Relaxed structures: Pnnm OsSb2(010) on F-43m InP(110)

4 cells of OsSb2(010) on 3 of InP(110), with [100] along [001]; the film is strained by −1.1% and −3.2% in the plane and +1.0% along its normal. The learned potential PET-MAD placed the film on the substrate, for up to three pairs of terminations. DFT then relaxed up to 6 Å on each side of the interface, with the rest of the substrate held and the rest of the film rigid, and the same atoms of each slab alone.

The strained slab of Pnnm OsSb2(010) alone (28 Os and 56 Sb atoms), relaxed in r2SCAN+rVV10:
84
Lattice="0 5.886 0 -12.4861 0 0 0 0 35.84" pbc="T T F"
Sb -10.953 1.846 6.676
Sb -7.831 1.847 6.677
Sb -4.71 1.846 6.677
Sb -1.588 1.846 6.677
Os -9.393 3.631 7.899
Os -6.27 3.631 7.899
Os -3.149 3.631 7.899
Os -0.027 3.631 7.899
Sb -10.953 5.602 8.698
Sb -7.831 5.601 8.698
Sb -4.71 5.602 8.698
Sb -1.588 5.602 8.698
Sb -9.392 2.642 10.205
Sb -6.27 2.642 10.205
Sb -3.149 2.642 10.205
Sb -0.027 2.642 10.205
Os -10.952 0.754 11.148
Os -7.831 0.754 11.148
Os -4.709 0.754 11.148
Os -1.588 0.754 11.148
Sb -9.392 4.754 12.119
Sb -6.271 4.754 12.119
Sb -3.149 4.754 12.119
Sb -0.028 4.754 12.119
Sb -10.951 1.811 13.566
Sb -7.829 1.811 13.566
Sb -4.708 1.811 13.566
Sb -1.586 1.811 13.566
Os -9.39 3.71 14.534
Os -6.268 3.71 14.534
Os -3.146 3.71 14.534
Os -0.025 3.71 14.534
Sb -10.951 5.607 15.504
Sb -7.83 5.607 15.504
Sb -4.708 5.607 15.504
Sb -1.586 5.607 15.504
Sb -9.392 2.664 16.95
Sb -6.271 2.664 16.95
Sb -3.149 2.664 16.95
Sb -0.028 2.664 16.95
Os -10.953 0.766 17.919
Os -7.831 0.766 17.919
Os -4.71 0.766 17.919
Os -1.588 0.766 17.919
Sb -9.392 4.754 18.888
Sb -6.271 4.754 18.888
Sb -3.149 4.754 18.888
Sb -0.028 4.754 18.888
Sb -10.951 1.811 20.335
Sb -7.829 1.811 20.335
Sb -4.708 1.811 20.335
Sb -1.586 1.811 20.335
Os -9.39 3.71 21.303
Os -6.268 3.71 21.303
Os -3.146 3.71 21.303
Os -0.025 3.71 21.303
Sb -10.951 5.607 22.272
Sb -7.83 5.607 22.272
Sb -4.708 5.607 22.272
Sb -1.586 5.607 22.272
Sb -9.392 2.664 23.719
Sb -6.271 2.664 23.719
Sb -3.149 2.664 23.719
Sb -0.028 2.664 23.719
Os -10.955 0.784 24.694
Os -7.833 0.784 24.694
Os -4.712 0.784 24.694
Os -1.59 0.784 24.694
Sb -9.393 4.771 25.616
Sb -6.271 4.771 25.616
Sb -3.15 4.771 25.616
Sb -0.028 4.771 25.616
Sb -10.951 1.805 27.183
Sb -7.83 1.805 27.183
Sb -4.708 1.805 27.183
Sb -1.587 1.805 27.183
Os -9.391 3.793 27.924
Os -6.269 3.793 27.924
Os -3.148 3.793 27.924
Os -0.026 3.793 27.924
Sb -10.953 5.519 29.198
Sb -7.832 5.519 29.198
Sb -4.71 5.519 29.198
Sb -1.589 5.519 29.198
